Relaxed structures: P4/nmm AcOCl(001) on Fd-3m Si(100)

4 cells of AcOCl(001) on 5 of Si(100), with [010] along [01-3]; the film is strained by +1.3% and +1.3% in the plane and −1.0% along its normal. The learned potential PET-MAD placed the film on the substrate, for up to three pairs of terminations. DFT then relaxed up to 6 Å on each side of the interface, with the rest of the substrate held and the rest of the film rigid, and the same atoms of each slab alone.

The interface (24 Ac, 24 Cl, 10 H, 24 O and 85 Si atoms), relaxed in r2SCAN+rVV10:
167
Lattice="3.8403 7.6806 0 -7.6806 3.8403 0 0 0 57.6" pbc="T T F"
H -1.918 1.659 6.756
H -5.758 5.5 6.756
H -1.918 5.5 6.756
H 1.923 5.5 6.756
H -1.918 9.34 6.756
H -5.766 3.691 7.906
H -1.926 3.691 7.906
H -5.766 7.531 7.906
H -1.926 7.531 7.906
H 1.915 7.531 7.906
Si -1.92 2.223 8.13
Si -5.761 6.063 8.13
Si -1.92 6.063 8.13
Si 1.92 6.063 8.13
Si -1.92 9.904 8.13
Si -0.001 1.895 9.421
Si -3.842 5.736 9.421
Si -0.001 5.736 9.421
Si -3.842 9.576 9.421
Si -0.001 9.576 9.421
Si -3.84 3.818 10.777
Si 0 3.818 10.777
Si -3.84 7.658 10.777
Si 0 7.658 10.777
Si -3.84 11.498 10.777
Si -5.761 3.842 12.133
Si -1.921 3.842 12.133
Si 1.92 3.842 12.133
Si -1.921 7.683 12.133
Si 1.92 7.683 12.133
Si -1.92 1.92 13.488
Si -5.76 5.76 13.488
Si -1.92 5.76 13.488
Si 1.92 5.76 13.488
Si -1.92 9.601 13.488
Si -3.84 1.92 14.846
Si 0 1.92 14.846
Si -3.84 5.76 14.846
Si 0 5.76 14.846
Si -3.84 9.601 14.846
Si 0 0 16.203
Si -3.84 3.84 16.203
Si 0 3.84 16.203
Si -3.84 7.681 16.203
Si 0 7.681 16.203
Si -5.76 3.84 17.561
Si -1.92 3.84 17.561
Si 1.92 3.84 17.561
Si -1.92 7.681 17.561
Si 1.92 7.681 17.561
Si -1.92 1.92 18.919
Si -5.76 5.76 18.919
Si -1.92 5.76 18.919
Si 1.92 5.76 18.919
Si -1.92 9.601 18.919
Si -3.84 1.92 20.277
Si 0 1.92 20.277
Si -3.84 5.76 20.277
Si 0 5.76 20.277
Si -3.84 9.601 20.277
Si 0 0 21.634
Si -3.84 3.84 21.634
Si 0 3.84 21.634
Si -3.84 7.681 21.634
Si 0 7.681 21.634
Si -5.76 3.84 22.992
Si -1.92 3.84 22.992
Si 1.92 3.84 22.992
Si -1.92 7.681 22.992
Si 1.92 7.681 22.992
Si -1.92 1.92 24.35
Si -5.76 5.76 24.35
Si -1.92 5.76 24.35
Si 1.92 5.76 24.35
Si -1.92 9.601 24.35
Si -0.001 1.977 25.704
Si -3.834 5.685 25.699
Si -0.004 5.799 25.714
Si -3.852 9.523 25.669
Si -3.827 1.923 25.767
Si -3.839 11.492 26.91
Si -3.885 7.582 27.027
Si 0.041 3.919 27.111
Si 0.031 7.683 27.148
Si -3.814 3.827 27.177
Si -5.856 3.91 28.376
Si -1.99 7.634 28.399
Si 2.038 7.556 28.428
Si -5.724 7.656 28.49
Si -1.872 3.977 28.576
Si -0.959 1.897 29.24
Si -2.735 9.614 29.399
Si -6.353 5.731 29.781
Si 2.585 5.696 29.817
Si -1.398 5.943 29.902
Cl -3.306 5.975 31.517
Cl -1.76 9.811 31.569
Cl 2.055 8.298 31.936
Cl 0.153 4.116 32.112
Ac -4.627 8.994 33.145
Ac -2.633 3.237 33.232
Ac -6.551 5.175 33.165
Ac -0.716 7.029 33.16
O -4.597 4.188 34.359
O 1.185 6.115 34.433
O -5.515 7.049 34.399
O -2.669 8.017 34.352
O 0.18 8.999 34.426
O -3.635 10.891 34.376
O -0.753 2.264 34.514
O -1.72 5.161 34.471
Ac -1.725 9.938 35.636
Ac 0.227 4.186 35.668
Ac -3.63 6.114 35.659
Ac 2.127 8.021 35.669
Cl -2.663 3.208 36.984
Cl -6.504 5.128 36.984
Cl -0.743 7.048 36.984
Cl -4.584 8.969 36.984
Cl 0.219 4.167 38.847
Cl -3.621 6.087 38.847
Cl 2.139 8.007 38.847
Cl -1.701 9.928 38.847
Ac -2.665 3.206 40.179
Ac -6.506 5.126 40.179
Ac -0.745 7.047 40.179
Ac -4.586 8.967 40.179
O -0.745 2.247 41.426
O -4.585 4.167 41.426
O -1.704 5.127 41.421
O 1.175 6.087 41.426
O -5.544 7.048 41.421
O -2.665 8.007 41.426
O 0.216 8.968 41.421
O -3.624 10.888 41.421
Ac 0.215 4.168 42.667
Ac -3.625 6.088 42.667
Ac 2.136 8.008 42.667
Ac -1.705 9.928 42.667
Cl -2.663 3.208 44.001
Cl -6.504 5.128 44.001
Cl -0.743 7.048 44.001
Cl -4.584 8.969 44.001
Cl 0.219 4.167 45.865
Cl -3.621 6.087 45.865
Cl 2.139 8.007 45.865
Cl -1.701 9.928 45.865
Ac -2.665 3.21 47.159
Ac -6.506 5.13 47.159
Ac -0.745 7.05 47.159
Ac -4.585 8.97 47.159
O -0.741 2.251 48.397
O -4.582 4.171 48.397
O -1.702 5.133 48.392
O 1.179 6.091 48.397
O -5.543 7.053 48.392
O -2.661 8.011 48.397
O 0.218 8.974 48.392
O -3.622 10.894 48.392
Ac 0.214 4.176 49.62
Ac -3.626 6.096 49.62
Ac 2.134 8.016 49.62
Ac -1.706 9.936 49.62
Cl -2.676 3.219 50.962
Cl -6.516 5.139 50.962
Cl -0.756 7.059 50.962
Cl -4.596 8.979 50.962

The strained slab of P4/nmm AcOCl(001) alone (24 Ac, 24 Cl and 24 O atoms), relaxed in r2SCAN+rVV10:
72
Lattice="3.8403 7.6806 0 -7.6806 3.8403 0 0 0 33.6" pbc="T T F"
Cl 0.307 3.859 7.19
Cl -3.533 5.779 7.19
Cl 2.228 7.699 7.19
Cl -1.613 9.619 7.19
Ac -2.572 2.899 8.562
Ac -6.412 4.82 8.562
Ac -0.652 6.74 8.562
Ac -4.492 8.66 8.562
O -0.652 1.939 9.801
O -4.492 3.859 9.801
O -1.612 4.819 9.801
O 1.268 5.779 9.801
O -5.452 6.739 9.801
O -2.572 7.699 9.801
O 0.308 8.659 9.801
O -3.532 10.579 9.801
Ac 0.308 3.859 11.042
Ac -3.532 5.779 11.042
Ac 2.228 7.699 11.042
Ac -1.612 9.619 11.042
Cl -2.571 2.898 12.361
Cl -6.411 4.818 12.361
Cl -0.651 6.738 12.361
Cl -4.491 8.658 12.361
Cl 0.311 3.857 14.224
Cl -3.529 5.777 14.224
Cl 2.231 7.697 14.224
Cl -1.609 9.617 14.224
Ac -2.573 2.896 15.555
Ac -6.413 4.816 15.555
Ac -0.653 6.736 15.555
Ac -4.493 8.656 15.555
O -0.653 1.937 16.803
O -4.493 3.857 16.803
O -1.612 4.817 16.798
O 1.268 5.777 16.803
O -5.452 6.737 16.798
O -2.573 7.697 16.803
O 0.309 8.657 16.798
O -3.532 10.578 16.798
Ac 0.308 3.857 18.044
Ac -3.533 5.778 18.044
Ac 2.228 7.698 18.044
Ac -1.612 9.618 18.044
Cl -2.571 2.898 19.378
Cl -6.411 4.818 19.378
Cl -0.651 6.738 19.378
Cl -4.491 8.658 19.378
Cl 0.311 3.857 21.241
Cl -3.529 5.777 21.241
Cl 2.231 7.697 21.241
Cl -1.609 9.617 21.241
Ac -2.573 2.9 22.535
Ac -6.413 4.82 22.535
Ac -0.653 6.74 22.535
Ac -4.493 8.66 22.535
O -0.649 1.94 23.774
O -4.489 3.861 23.774
O -1.61 4.823 23.769
O 1.271 5.781 23.774
O -5.45 6.743 23.769
O -2.569 7.701 23.774
O 0.31 8.663 23.769
O -3.53 10.584 23.769
Ac 0.306 3.865 24.997
Ac -3.534 5.786 24.997
Ac 2.226 7.706 24.997
Ac -1.614 9.626 24.997
Cl -2.584 2.908 26.339
Cl -6.424 4.828 26.339
Cl -0.664 6.748 26.339
Cl -4.504 8.669 26.339
